Relaxed point defects in SiO2 (C2/c)

Each is one defect in a periodic cell, named by the atoms that it adds and removes. Nearby atoms may have rearranged, and its site needn't be the most stable one. Unless it was free, the lattice is the bulk crystal's, which may come from another functional.

One interstitial S atom (O64SSi32), loosely relaxed in r2SCAN:
97
Lattice="7.0933 6.1981 -6.2056 7.0933 -6.1981 -6.2056 -7.2033 6.1981 -6.2057" pbc="T T T"
Si 4.153 7.934 -15.99
O 4.902 4.58 -15.944
O 7.161 5.757 -15.594
Si 6.305 4.436 -15.164
O 2.767 4.319 -14.496
O 4.37 1.642 -13.977
O 11.57 1.661 -14.028
O 6.095 4.406 -13.563
Si 2.486 4.415 -12.908
O 3.192 7.748 -12.874
O 6.72 1.608 -12.778
Si 5.19 1.084 -12.703
Si 12.281 1.162 -12.676
Si 1.644 7.338 -12.699
O 1.565 5.72 -12.609
O 1.701 3.105 -12.433
O 9.031 0.482 -12.27
O 5.518 6.627 -12.344
O 1.85 0.5 -12.247
O 8.853 3.112 -12.228
Si 5.432 5.018 -12.23
O 0.163 10.832 -12.207
O 3.888 4.55 -12.115
Si 4.583 7.919 -12.074
Si 0.937 1.799 -11.923
Si 8.082 1.751 -11.921
O 11.614 1.841 -11.376
O 1.046 7.983 -11.36
O 4.534 1.607 -11.326
O 6.239 4.508 -10.929
O -0.987 4.572 -10.92
O 2.294 -1.615 -10.771
O 4.288 7.994 -10.49
O 7.739 1.812 -10.353
O 0.688 1.911 -10.323
S 5.284 -1.592 -10.189
O 1.489 4.624 -9.857
Si 0.73 7.949 -9.784
Si 4.239 1.647 -9.734
Si -0.068 5.031 -9.673
Si 10.558 -1.183 -9.619
Si 6.96 5.043 -9.585
O 10.445 0.429 -9.488
O 8.512 4.603 -9.539
O -0.176 6.64 -9.457
O -0.073 9.276 -9.402
Si 2.84 -1.109 -9.349
O 3.174 0.475 -9.346
O 10.596 3.047 -9.283
O 3.594 3.078 -9.348
O 3.748 5.755 -9.257
O -3.327 5.621 -9.209
O 4.131 -2.061 -9.069
O 7.653 -0.434 -9.057
Si 0.001 1.151 -9.074
Si -3.457 7.239 -9.077
Si 3.669 7.379 -9.133
O 7.461 -3.151 -8.963
Si 7.216 1.139 -9.003
O -1.55 1.573 -8.981
Si 2.834 4.444 -8.965
O 2.124 7.851 -8.967
O 5.618 1.405 -8.903
Si 6.752 -1.745 -8.763
O -0.591 4.265 -8.364
O 6.192 4.378 -8.334
O 1.996 -1.534 -8.058
O 0.774 1.494 -7.697
O 7.975 1.742 -7.715
O 2.464 4.428 -7.383
O 6.171 -1.717 -7.28
O -4.588 4.429 -7.2
Si -1.01 4.369 -6.816
Si 5.954 4.457 -6.741
O -1.948 5.672 -6.62
O 6.744 -4.613 -6.497
Si 2.315 -1.671 -6.479
O 3.121 1.585 -6.528
O -1.769 3.009 -6.455
O 5.041 5.746 -6.371
Si 1.568 1.173 -6.331
O 5.226 3.124 -6.254
O 5.498 0.514 -6.094
O 3.863 -1.551 -6.042
Si 5.413 -1.098 -6.014
Si -5.393 5.091 -5.972
Si 1.869 5.058 -6.024
O 1.511 -0.391 -5.874
O 0.311 4.615 -5.9
Si 4.536 1.773 -5.766
O 0.944 1.985 -5.083
O 2.672 4.511 -4.731
O 4.321 1.797 -4.167
Si 0.796 1.7 -3.494
O -0.237 0.467 -3.271
O 2.169 1.303 -2.775
Si 2.845 -1.777 -2.598

One interstitial S atom (O64SSi32, charge +2), loosely relaxed in r2SCAN:
97
Lattice="7.0933 6.1981 -6.2056 7.0933 -6.1981 -6.2056 -7.2033 6.1981 -6.2057" pbc="T T T"
Si 4.091 7.933 -15.909
O 4.939 4.662 -15.845
O 7.259 5.749 -15.395
O 3.39 9.264 -15.304
Si 6.335 4.43 -15.077
O 2.705 4.277 -14.528
O 11.467 1.722 -13.99
O 4.32 1.557 -13.925
O 6.122 4.286 -13.481
O 6.83 1.447 -12.913
Si 2.466 4.39 -12.93
Si 5.289 1.111 -12.751
O 3.239 7.846 -12.826
Si 1.687 7.348 -12.741
Si 12.17 1.244 -12.618
O 1.628 5.74 -12.622
O 1.624 3.128 -12.423
O 9.177 0.479 -12.341
O 8.829 3.101 -12.311
O 5.478 6.529 -12.267
Si 5.42 4.92 -12.173
O 1.654 0.53 -12.121
O 3.88 4.433 -12.144
O 0.048 10.769 -12.127
Si 8.165 1.691 -11.991
Si 4.649 7.886 -12.031
Si 0.793 1.892 -11.87
O 1.011 8.034 -11.45
O 4.707 1.498 -11.329
O 11.519 1.916 -11.296
O -0.856 4.561 -11.036
O 6.208 4.428 -10.846
O 2.23 -1.632 -10.606
O 4.359 8.142 -10.457
O 7.744 1.688 -10.445
O 0.564 1.968 -10.273
O 1.565 4.712 -9.881
Si 0.721 7.969 -9.862
O 4.756 -1.495 -9.759
Si 4.292 1.731 -9.767
Si 0.002 5.063 -9.774
Si 10.571 -1.178 -9.591
O 3.634 3.16 -9.541
Si 6.831 5.01 -9.475
O -0.191 6.655 -9.533
Si 3.2 -1.031 -9.39
O 10.365 0.431 -9.439
O 3.196 0.576 -9.395
O 3.851 5.826 -9.375
O -0.052 9.295 -9.403
O 8.373 4.51 -9.286
O 7.186 -0.539 -9.22
Si 3.685 7.428 -9.161
Si 7.171 1.082 -9.074
Si 2.941 4.52 -9.058
O -3.556 5.697 -9.069
O 2.122 7.831 -9.069
Si -0.036 1.161 -9.012
Si -3.669 7.322 -9.009
Si 6.18 -1.759 -8.901
O -1.612 1.492 -8.92
O 5.626 1.542 -8.883
O -0.577 4.229 -8.506
O 6.015 4.401 -8.232
O 2.74 -1.706 -8.045
O 8.065 1.621 -7.844
O 0.729 1.644 -7.667
O 2.692 4.452 -7.457
O 5.749 -1.742 -7.363
O -4.578 4.533 -6.975
Si -0.68 4.113 -6.94
Si 5.8 4.481 -6.644
O -1.802 5.492 -6.616
O 6.624 -4.495 -6.478
Si 2.426 -1.709 -6.459
O 3.092 1.536 -6.545
Si 1.541 1.133 -6.361
O -1.472 2.853 -6.415
O 4.978 5.823 -6.263
O 1.423 -0.474 -6.148
O 5.107 3.155 -6.121
Si 2.09 5.06 -6.094
Si 5.341 -1.077 -5.959
O 5.463 0.535 -6.04
O 0.537 4.555 -6.041
S -3.087 4.853 -5.756
Si 4.457 1.762 -5.709
Si -5.608 5.161 -5.745
O 3.803 -1.491 -5.641
O 0.954 1.854 -5.052
O 2.787 4.511 -4.757
O 4.156 1.775 -4.12
Si 0.614 1.742 -3.481
O -0.297 0.427 -3.214
O -0.211 3.062 -3.082
O 1.987 1.554 -2.629
Si 2.757 -1.787 -2.508

One interstitial S atom (O64SSi32, charge +4), loosely relaxed in r2SCAN:
97
Lattice="7.0933 6.1981 -6.2056 7.0933 -6.1981 -6.2056 -7.2033 6.1981 -6.2057" pbc="T T T"
Si 4.192 7.909 -16.03
O 4.968 4.716 -15.946
O 7.28 5.756 -15.289
Si 6.328 4.441 -15.121
O 2.78 4.321 -14.517
O 11.605 1.705 -14.048
O 4.14 1.602 -13.839
O 6.037 4.194 -13.548
O 3.096 7.95 -13.074
Si 2.507 4.37 -12.935
O 6.571 1.449 -12.812
Si 1.507 7.252 -12.843
Si 12.307 1.126 -12.718
Si 5.015 1.06 -12.602
O 1.598 5.705 -12.603
O 1.677 3.089 -12.488
O 5.58 6.528 -12.544
O 8.979 0.51 -12.352
O 8.587 3.116 -12.356
O 1.869 0.455 -12.323
Si 5.422 4.913 -12.252
S 3.156 9.174 -12.178
O 3.866 4.551 -12.093
Si 7.937 1.687 -11.986
O 0.131 10.816 -12.033
Si 0.954 1.783 -11.949
O 1.232 8.173 -11.516
O 11.596 1.765 -11.421
O 4.418 1.701 -11.266
O 6.207 4.54 -10.896
O -1.088 4.632 -10.812
O 2.335 -1.54 -10.548
O 4.706 7.86 -10.453
O 7.653 1.685 -10.404
O 0.766 1.807 -10.351
Si 0.858 8.072 -9.876
O 1.404 4.598 -9.809
O 8.597 4.614 -9.826
Si 4.154 1.751 -9.682
O -0.046 6.764 -9.675
O 4.796 -1.615 -9.64
Si 10.593 -1.137 -9.609
Si 7.022 4.939 -9.569
Si -0.095 5.143 -9.631
O 0.055 9.37 -9.46
O 10.433 0.476 -9.406
O -3.584 3.112 -9.365
Si 3.305 -1.062 -9.334
O 3.522 3.14 -9.275
O 3.723 5.746 -9.255
O -3.409 5.791 -9.26
O 3.169 0.534 -9.226
Si 3.806 7.344 -9.163
O 2.328 7.996 -9.229
O 6.912 -3.163 -9.097
Si 7.03 1.041 -9.084
Si 0.04 1.169 -9.066
Si -3.545 7.408 -9.058
O 7.145 -0.577 -9.036
O -1.504 1.602 -9.044
O 5.515 1.49 -8.875
Si 2.756 4.484 -8.92
Si 6.135 -1.797 -8.731
O 6.465 4.198 -8.268
O -0.723 4.596 -8.254
O 2.837 -1.734 -7.954
O 7.857 1.622 -7.819
O 0.716 1.751 -7.693
O 2.399 4.453 -7.353
O 5.669 -1.838 -7.173
O -4.589 4.077 -6.774
Si 5.989 4.397 -6.735
Si -1.029 4.534 -6.692
O 6.767 -4.633 -6.516
Si 2.231 -1.739 -6.499
O 5.08 5.71 -6.515
Si 1.422 1.226 -6.368
O -1.766 3.045 -6.332
O 5.21 3.083 -6.273
O -2.153 5.62 -6.294
O 1.41 -0.377 -6.202
O 5.072 0.462 -6.071
O 2.837 1.854 -6.055
Si 1.855 5.094 -5.995
Si 5.206 -1.112 -5.835
O 0.299 4.599 -5.793
Si -5.485 5.152 -5.683
Si 4.409 1.881 -5.62
Si -1.391 1.662 -5.497
O 3.567 -1.614 -5.39
O 0.294 1.757 -5.109
O 2.701 4.585 -4.721
O 4.469 1.963 -4.013
Si 3.086 -1.692 -3.679
Si 0.559 1.72 -3.347
O -0.205 0.343 -3.05
O 2.097 1.614 -3.033

One interstitial S atom (O64SSi32, charge -1, atomic moments summing to 0.8 μB), loosely relaxed in r2SCAN:
97
Lattice="7.0933 6.1981 -6.2056 7.0933 -6.1981 -6.2056 -7.2033 6.1981 -6.2057" pbc="T T T"
Si 4.178 7.961 -15.979
O 4.88 4.564 -15.852
O 7.162 5.737 -15.583
Si 6.316 4.433 -15.125
O 2.651 4.361 -14.537
O 4.323 1.77 -14.026
O 6.148 4.432 -13.518
Si 2.437 4.397 -12.937
Si 5.187 1.162 -12.795
O 6.725 1.666 -12.789
O 3.165 7.735 -12.803
Si 1.612 7.312 -12.68
Si 12.317 1.122 -12.648
O 1.554 5.7 -12.554
O 9.073 0.51 -12.37
O 1.726 3.048 -12.45
O 5.483 6.616 -12.263
O 1.889 0.427 -12.186
O 8.838 3.124 -12.239
O 3.876 4.522 -12.199
Si 5.415 5.004 -12.203
O 0.225 10.761 -12.129
Si 4.571 7.936 -12.036
Si 0.968 1.741 -11.935
Si 8.099 1.74 -11.94
O 4.514 1.67 -11.416
O 11.669 1.851 -11.365
O 0.984 7.956 -11.348
O 6.184 4.463 -10.885
O -1.058 4.592 -10.79
O 2.434 -1.709 -10.698
S 5.359 -1.14 -10.697
O 7.806 1.639 -10.363
O 4.314 8.092 -10.444
O 0.675 1.888 -10.348
Si 4.256 1.685 -9.813
O 1.459 4.646 -9.816
Si 0.72 7.938 -9.759
Si 10.544 -1.156 -9.614
Si -0.102 5.023 -9.574
Si 6.931 5.015 -9.558
O 10.453 0.461 -9.483
O 3.56 3.096 -9.454
O 8.459 4.506 -9.492
Si 3.213 -1.15 -9.37
O 3.25 0.488 -9.36
O 3.76 5.764 -9.384
O -0.18 6.642 -9.377
O -0.074 9.267 -9.365
O -3.648 3.098 -9.282
O 6.976 -3.161 -9.198
O -3.537 5.73 -9.164
Si 0.017 1.131 -9.083
Si -3.595 7.349 -9.07
Si 3.684 7.372 -9.143
Si 7.173 1.079 -8.992
O -1.537 1.547 -8.969
O 5.628 1.576 -8.957
Si 2.852 4.461 -9.017
O 2.139 7.84 -8.981
O 7.319 -0.512 -8.857
Si 6.234 -1.782 -8.774
O 4.505 -1.952 -8.731
O -0.596 4.202 -8.305
O 6.175 4.431 -8.261
O 2.214 -1.555 -8.131
O 4.473 7.757 -7.794
O 0.794 1.49 -7.721
O 7.999 1.705 -7.738
O 2.629 4.464 -7.413
O -4.576 4.367 -7.156
O 6.261 -1.892 -7.111
O -1.911 5.778 -6.905
Si -1.029 4.394 -6.731
Si 6.002 4.427 -6.66
O 3.141 1.57 -6.581
O 6.791 -4.701 -6.533
Si 2.363 -1.689 -6.536
O -1.767 2.978 -6.478
Si 1.591 1.149 -6.366
O 5.278 3.078 -6.211
O 5.097 5.711 -6.245
O 5.501 0.46 -6.117
Si 1.947 5.086 -6.089
O 3.867 -1.569 -5.965
Si 5.436 -1.165 -5.961
O 1.516 -0.421 -5.951
O 0.423 4.606 -6.023
Si -5.319 5.009 -5.871
Si 4.543 1.724 -5.788
O 0.967 1.955 -5.12
O 2.716 4.569 -4.765
O 4.242 1.768 -4.205
Si 0.666 1.775 -3.537
O -0.22 0.432 -3.313
O 2.058 1.58 -2.736
Si 2.804 -1.783 -2.559

One interstitial S atom (O64SSi32, charge +1, atomic moments summing to 0.7 μB), loosely relaxed in r2SCAN:
97
Lattice="7.0933 6.1981 -6.2056 7.0933 -6.1981 -6.2056 -7.2033 6.1981 -6.2057" pbc="T T T"
O 4.972 4.69 -15.987
Si 4.175 7.899 -15.982
O 7.349 5.752 -15.627
O 3.47 9.239 -15.478
Si 6.359 4.48 -15.193
O 2.817 4.284 -14.533
O 4.384 1.647 -13.987
O 11.545 1.718 -14.013
O 6.13 4.529 -13.601
Si 2.53 4.389 -12.943
O 6.698 1.663 -12.753
O 3.155 7.779 -12.831
Si 5.182 1.107 -12.696
Si 12.3 1.155 -12.699
O 1.59 5.687 -12.67
Si 1.615 7.307 -12.691
O 1.733 3.085 -12.47
O 5.483 6.663 -12.255
O 1.844 0.482 -12.225
O 8.987 0.484 -12.219
O 8.861 3.102 -12.161
Si 5.453 5.048 -12.235
O 0.175 10.805 -12.211
O 3.924 4.53 -12.143
Si 0.939 1.799 -11.953
Si 4.541 7.95 -12.027
Si 8.05 1.761 -11.875
O 11.664 1.787 -11.362
O 4.486 1.593 -11.323
O 1.008 7.899 -11.333
O 6.279 4.492 -10.966
O -0.991 4.575 -10.898
O 0.644 1.958 -10.361
O 4.256 8.102 -10.431
O 7.665 1.818 -10.314
S 5.206 -1.691 -10.125
O 1.479 4.664 -9.851
Si 0.697 7.929 -9.757
Si 4.154 1.678 -9.744
Si 10.597 -1.173 -9.638
O 8.571 4.585 -9.59
Si -0.085 5.035 -9.648
Si 7.009 5.003 -9.619
O 10.416 0.432 -9.473
Si 2.613 -0.99 -9.365
O 2.986 0.579 -9.398
O -0.222 6.637 -9.389
O -0.074 9.288 -9.411
O 3.601 3.131 -9.343
O 3.755 5.785 -9.266
O -3.278 5.616 -9.212
O 7.546 -0.461 -9.086
Si 0.038 1.165 -9.096
Si -3.423 7.233 -9.093
Si 3.64 7.397 -9.102
O 7.464 -3.195 -9.014
O 4.134 -1.671 -8.991
Si 7.134 1.125 -8.983
O -1.537 1.455 -8.961
Si 2.822 4.487 -8.959
O 5.512 1.289 -8.92
O 2.091 7.842 -8.937
Si 6.796 -1.818 -8.689
O -0.601 4.231 -8.351
O 6.26 4.31 -8.37
O 1.994 -1.627 -8.04
O 0.786 1.511 -7.709
O 7.907 1.695 -7.691
O 2.44 4.468 -7.384
O 6.17 -1.799 -7.241
O -4.576 4.427 -7.227
Si -1.001 4.381 -6.809
Si 5.981 4.433 -6.784
O 6.762 -4.613 -6.553
O 3.147 1.568 -6.562
O -1.924 5.688 -6.573
Si 2.315 -1.696 -6.451
O 5.07 5.737 -6.47
Si 1.594 1.174 -6.353
O -1.79 3.064 -6.344
O 5.239 3.112 -6.286
O 5.514 0.491 -6.124
O 3.863 -1.564 -6.028
Si 5.409 -1.115 -5.992
Si -5.386 5.072 -6.001
Si 1.861 5.062 -6.003
O 1.515 -0.39 -5.906
O 0.305 4.586 -5.861
Si 4.558 1.76 -5.791
O 0.981 1.974 -5.095
O 2.707 4.51 -4.743
O -4.753 4.546 -4.596
O 4.345 1.79 -4.19
Si 0.834 1.646 -3.52
O -0.204 0.427 -3.287
O 2.2 1.283 -2.781
Si 2.891 -1.785 -2.621

One interstitial S atom (O64SSi32, charge +3, atomic moments summing to 0.7 μB), loosely relaxed in r2SCAN:
97
Lattice="7.0933 6.1981 -6.2056 7.0933 -6.1981 -6.2056 -7.2033 6.1981 -6.2057" pbc="T T T"
Si 4.164 7.876 -16.028
O 4.966 4.691 -15.843
O 7.165 3.168 -15.542
O 7.26 5.781 -15.271
Si 6.345 4.445 -15.043
O 2.732 4.3 -14.5
O 11.502 1.731 -14.035
O 4.185 1.532 -13.843
O 6.085 4.213 -13.461
O 2.008 10.429 -13.201
Si 2.476 4.409 -12.908
O 3.011 8.141 -12.853
O 6.652 1.427 -12.843
Si 12.255 1.142 -12.739
Si 1.486 7.384 -12.747
Si 5.107 1.004 -12.631
O 1.711 5.816 -12.588
O 1.591 3.148 -12.458
O 5.505 6.503 -12.47
O 9.103 0.524 -12.379
O 8.648 3.099 -12.366
O 1.765 0.479 -12.197
Si 5.396 4.895 -12.181
O 3.859 4.441 -12.081
Si 8.011 1.66 -12.009
Si 0.877 1.828 -11.91
O -0.06 10.916 -11.817
O 0.778 8.055 -11.486
O 11.593 1.759 -11.407
O 4.514 1.632 -11.288
O 6.154 4.535 -10.8
O -1.059 4.678 -10.822
O 2.379 -1.612 -10.653
O 7.696 1.634 -10.437
O 4.728 7.924 -10.392
O 0.651 1.9 -10.312
O 8.569 4.658 -9.879
Si 0.749 8.027 -9.862
O 1.452 4.676 -9.843
O 4.844 -1.618 -9.67
Si 4.201 1.72 -9.715
Si 10.596 -1.159 -9.565
Si -0.074 5.134 -9.6
Si 7.011 4.947 -9.502
Si 3.323 -1.109 -9.434
O 10.411 0.452 -9.392
O 3.523 3.112 -9.355
O 10.612 3.074 -9.443
O -0.132 6.738 -9.432
O 3.208 0.496 -9.295
O -3.4 5.75 -9.297
O 3.793 5.741 -9.279
O 2.274 7.911 -9.342
Si 3.773 7.353 -9.193
O 6.957 -3.161 -9.096
Si 7.087 1.045 -9.078
Si -3.525 7.369 -9.057
O 7.174 -0.575 -9.017
Si -0.009 1.193 -9.025
O -1.566 1.606 -8.978
Si 2.808 4.485 -8.972
O 5.564 1.514 -8.888
Si 6.164 -1.799 -8.743
O -0.629 4.43 -8.266
O 6.522 4.211 -8.168
O 2.847 -1.774 -8.042
O 7.953 1.639 -7.865
O 0.72 1.735 -7.666
O 2.474 4.44 -7.394
O 5.686 -1.834 -7.184
S -3.751 3.451 -6.823
Si 5.938 4.426 -6.67
Si -0.878 4.456 -6.686
Si 2.272 -1.764 -6.577
O 4.995 5.731 -6.559
O 6.709 -4.598 -6.522
O -2.02 5.566 -6.356
O 1.431 -0.426 -6.265
Si 1.407 1.18 -6.344
O -1.46 2.983 -6.293
O 5.12 3.111 -6.284
O 5.068 0.475 -6.097
O 2.811 1.822 -6.009
Si 1.984 5.105 -6.022
Si 5.23 -1.095 -5.853
O 0.432 4.665 -5.79
Si -5.617 5.134 -5.66
Si 4.391 1.876 -5.617
O 3.587 -1.615 -5.432
Si -1.402 1.646 -5.442
O 0.324 1.631 -5.049
O 2.803 4.576 -4.739
O 4.484 1.94 -4.009
Si 3.05 -1.695 -3.743
Si 0.573 1.688 -3.309
O 2.114 1.574 -2.991
O -0.217 0.342 -2.941

One interstitial P atom (O64PSi32, charge -3), loosely relaxed in r2SCAN:
97
Lattice="7.0933 6.1981 -6.2056 7.0933 -6.1981 -6.2056 -7.2033 6.1981 -6.2057" pbc="T T T"
Si 4.186 8.032 -16.072
O 4.893 4.601 -15.81
O 7.04 3.106 -15.471
O 7.154 5.776 -15.273
Si 6.283 4.439 -14.996
O 2.672 4.507 -14.419
O 11.614 1.683 -14.071
O 4.345 1.547 -13.929
O 5.985 4.338 -13.414
P 2.91 9.559 -12.964
O 3.345 7.01 -12.902
Si 12.395 1.14 -12.755
O 6.742 1.494 -12.825
Si 2.382 4.555 -12.806
Si 5.189 1.041 -12.655
Si 1.737 7.448 -12.72
O 1.361 5.76 -12.479
O 8.801 3.094 -12.38
O 1.662 3.159 -12.386
O 9.159 0.51 -12.335
O 5.588 6.666 -12.215
Si 5.355 5.073 -12.097
Si 4.505 7.995 -12.14
O 2.004 0.536 -12.009
Si 8.112 1.711 -11.987
O 3.804 4.569 -12.01
Si 1.002 1.774 -11.915
O 0.128 10.896 -11.921
O 11.812 1.831 -11.434
O 4.603 1.708 -11.313
O 1.009 7.968 -11.325
O -0.96 4.582 -10.853
O 6.111 4.504 -10.791
O 2.257 -1.488 -10.601
O 4.184 8.022 -10.504
O 7.76 1.633 -10.428
O 0.564 1.889 -10.344
O 8.495 4.352 -9.866
Si 0.719 7.982 -9.76
O 4.812 -1.613 -9.651
Si 4.262 1.743 -9.738
O 1.421 4.643 -9.674
O 10.479 0.509 -9.597
Si -0.132 5.084 -9.565
Si 3.266 -1.098 -9.471
Si 10.561 -1.101 -9.537
Si 7.041 4.956 -9.513
O 3.541 3.122 -9.363
O -0.222 6.692 -9.406
O 3.304 0.524 -9.301
O 7.163 -0.582 -9.212
O -3.521 5.661 -9.184
O 3.736 5.762 -9.217
Si 7.148 1.033 -9.07
Si 3.652 7.386 -9.148
Si -0.028 1.193 -9.019
Si -3.601 7.253 -9.016
Si 6.201 -1.831 -8.853
O -1.581 1.637 -8.932
O 5.631 1.561 -8.912
Si 2.825 4.471 -8.899
O 2.1 7.812 -8.92
O -0.733 4.38 -8.251
O 6.291 4.292 -8.23
O 2.763 -1.765 -8.095
O 7.967 1.507 -7.807
O 0.828 1.688 -7.732
O 5.934 -1.843 -7.256
O 2.576 4.395 -7.301
O 6.872 -4.685 -6.618
Si -0.971 4.372 -6.65
Si 6.05 4.441 -6.638
Si 2.442 -1.728 -6.525
O 3.166 1.58 -6.533
Si 1.602 1.165 -6.411
O 5.071 5.737 -6.433
O 1.485 -0.445 -6.258
O -1.958 5.625 -6.307
O 5.493 0.488 -6.073
O -1.37 2.922 -6.143
O 5.262 3.122 -6.14
Si -5.352 5.067 -6.023
Si 1.966 5.093 -5.984
Si 5.388 -1.122 -5.922
O 0.412 4.722 -5.882
O 3.833 -1.516 -5.743
Si 4.549 1.759 -5.709
O 1.047 1.857 -5.08
O 2.715 4.549 -4.664
O 4.272 1.752 -4.122
Si 0.701 1.722 -3.506
O 3.53 -3.024 -3.408
O -0.166 0.39 -3.25
O -0.148 3.016 -3.07
O 2.105 1.672 -2.705
Si 2.67 -1.826 -2.528
O 1.63 -0.877 -1.517

One interstitial P atom (O64PSi32, charge -1), loosely relaxed in r2SCAN:
97
Lattice="7.0933 6.1981 -6.2056 7.0933 -6.1981 -6.2056 -7.2033 6.1981 -6.2057" pbc="T T T"
Si 4.141 7.953 -15.931
O 4.842 4.626 -15.847
O 7.157 5.692 -15.403
Si 6.248 4.394 -15.076
O 2.626 4.371 -14.482
O 4.306 1.838 -13.986
O 11.47 1.697 -13.944
O 6.008 4.311 -13.476
Si 2.38 4.439 -12.884
O 6.607 1.608 -12.758
O 3.157 7.785 -12.765
Si 1.593 7.351 -12.673
Si 12.263 1.163 -12.641
Si 4.993 1.378 -12.572
O 1.478 5.743 -12.586
O 1.636 3.127 -12.374
O 8.75 3.143 -12.355
O 1.707 0.511 -12.284
O 8.966 0.555 -12.251
O 5.464 6.56 -12.271
Si 5.35 4.961 -12.16
O 3.777 4.622 -12.103
O 0.299 10.821 -12.062
Si 4.578 7.873 -11.987
Si 0.857 1.804 -11.921
Si 7.983 1.801 -11.937
O 11.586 1.771 -11.316
O 4.539 2.24 -11.264
O 0.93 7.96 -11.343
O -0.959 4.532 -10.82
O 6.148 4.486 -10.848
O 2.293 -1.738 -10.613
O 4.292 8.055 -10.409
O 0.605 1.848 -10.32
O 7.707 1.825 -10.35
O 1.615 4.764 -9.927
Si 0.67 7.914 -9.751
Si 4.227 1.836 -9.73
O 8.495 4.526 -9.691
Si 10.497 -1.126 -9.561
O 3.288 0.514 -9.611
Si 0.034 4.973 -9.634
Si 6.97 5.021 -9.563
Si 3.243 -1.116 -9.459
O 10.378 0.488 -9.387
O -0.178 6.569 -9.364
O 6.933 -3.114 -9.279
O 4.734 -1.704 -9.31
O -3.6 3.151 -9.303
O -0.149 9.222 -9.325
O 7.159 -0.497 -9.22
O -3.631 5.835 -9.229
O 3.849 5.789 -9.218
O 3.5 3.117 -9.126
Si 3.653 7.396 -9.087
Si -0.012 1.103 -9.03
Si 7.113 1.117 -9.04
Si -3.629 7.442 -9.026
O 2.093 7.812 -8.98
O -1.573 1.516 -8.915
O 5.565 1.545 -8.872
Si 2.855 4.547 -8.905
Si 6.24 -1.766 -8.777
O -0.189 3.946 -8.411
O 6.319 4.381 -8.241
O 2.519 -1.531 -8.084
O 7.964 1.628 -7.766
O 0.819 1.505 -7.707
O -2.062 5.093 -7.365
O -4.794 4.298 -7.3
O 2.47 4.587 -7.343
O 6.158 -1.74 -7.169
Si -0.861 4.108 -6.948
O 3.17 1.602 -6.559
Si 6.125 4.458 -6.633
O 6.669 -4.465 -6.526
Si 2.414 -1.694 -6.499
Si 1.625 1.156 -6.361
O -1.55 2.824 -6.303
O 5.159 5.748 -6.339
O 5.322 3.128 -6.183
O 1.538 -0.421 -6.001
O 5.465 0.492 -5.962
Si 1.818 5.143 -5.99
Si 5.417 -1.126 -5.889
O 0.286 4.641 -5.939
Si -5.156 5.095 -5.908
P -2.703 5.624 -5.876
O 3.882 -1.631 -5.819
Si 4.547 1.81 -5.721
O 1.003 1.94 -5.102
O 2.633 4.611 -4.699
O 4.199 1.911 -4.15
Si 0.665 1.796 -3.527
O -0.2 0.447 -3.27
O 2.029 1.704 -2.677
Si 2.786 -1.738 -2.643

One interstitial P atom (O64PSi32, charge +1), loosely relaxed in r2SCAN:
97
Lattice="7.0933 6.1981 -6.2056 7.0933 -6.1981 -6.2056 -7.2033 6.1981 -6.2057" pbc="T T T"
Si 4.059 7.943 -15.884
O 4.835 4.556 -15.815
O 7.066 5.719 -15.263
Si 6.238 4.324 -15.06
O 2.655 4.31 -14.418
O 4.389 1.65 -13.987
O 11.394 1.683 -13.758
O 6.031 3.908 -13.494
O 3.244 7.637 -13.113
O 5.554 6.249 -13.028
Si 4.834 7.698 -12.961
O 6.772 1.431 -12.792
Si 2.395 4.398 -12.826
Si 5.181 1.18 -12.667
Si 1.694 7.327 -12.739
Si 12.311 1.115 -12.558
O 1.505 5.727 -12.554
O 8.84 3.089 -12.451
O 1.627 3.11 -12.27
Si 5.392 4.806 -12.308
O 9.093 0.453 -12.2
O 1.866 0.509 -12.117
O 3.818 4.55 -12.063
Si 8.125 1.742 -11.965
O 0.243 10.834 -12.047
Si 0.873 1.761 -11.861
O 4.612 1.915 -11.353
O 1.279 8.037 -11.358
O 11.835 1.769 -11.161
O -0.97 4.502 -10.886
O 6.159 4.654 -10.905
O 7.815 1.885 -10.384
O 0.406 1.803 -10.289
O 3.986 8.202 -10.14
Si 4.279 1.813 -9.768
Si 0.713 7.976 -9.846
O 5.036 -1.586 -9.697
O 1.406 4.671 -9.71
O 8.499 4.74 -9.678
O -0.291 6.72 -9.66
Si 3.474 -1.125 -9.574
Si -0.144 5.111 -9.649
Si 6.936 5.13 -9.569
Si 10.488 -1.218 -9.53
O 3.378 0.493 -9.485
O -0.048 9.338 -9.541
O 10.399 0.41 -9.438
O 3.5 3.136 -9.317
O 10.508 3.087 -9.309
O 7.305 -0.392 -9.172
O -3.384 5.694 -9.2
O 7.328 -2.987 -9.127
Si 7.194 1.22 -9.054
O 3.684 5.792 -9.076
Si -3.526 7.309 -9.062
Si -0.082 1.119 -8.926
O 5.648 1.663 -8.928
Si 6.418 -1.699 -8.832
Si 2.756 4.47 -8.844
Si 3.465 7.378 -8.831
O 1.909 7.754 -8.768
O -1.705 1.658 -8.595
O -0.763 4.531 -8.279
O 2.841 -1.782 -8.245
O 6.315 4.451 -8.25
O 0.748 1.672 -7.662
O 7.996 1.71 -7.742
O 6.026 -1.771 -7.277
O 2.41 4.37 -7.269
O -4.683 4.469 -7.271
Si 2.5 -1.76 -6.665
Si -1.093 4.583 -6.718
O 6.754 -4.642 -6.565
O 3.205 1.586 -6.628
Si 6.062 4.448 -6.649
O 1.551 -0.475 -6.358
Si 1.671 1.139 -6.426
O -1.932 3.186 -6.438
O 5.095 5.704 -6.278
O -2.098 5.766 -6.305
O 5.338 3.093 -6.211
O 5.509 0.476 -6.049
Si 5.403 -1.137 -5.946
Si 1.824 5.038 -5.927
Si -5.299 5.084 -5.914
O 3.86 -1.6 -5.807
Si 4.57 1.765 -5.766
O 0.246 4.641 -5.823
O 1.107 1.809 -5.074
P -1.742 2.146 -4.726
O -4.455 4.55 -4.646
O 2.606 4.474 -4.635
O 4.218 1.826 -4.191
Si 0.767 1.804 -3.482
O -0.288 0.561 -3.226
Si 2.777 -1.702 -2.655
O 2.11 1.451 -2.658
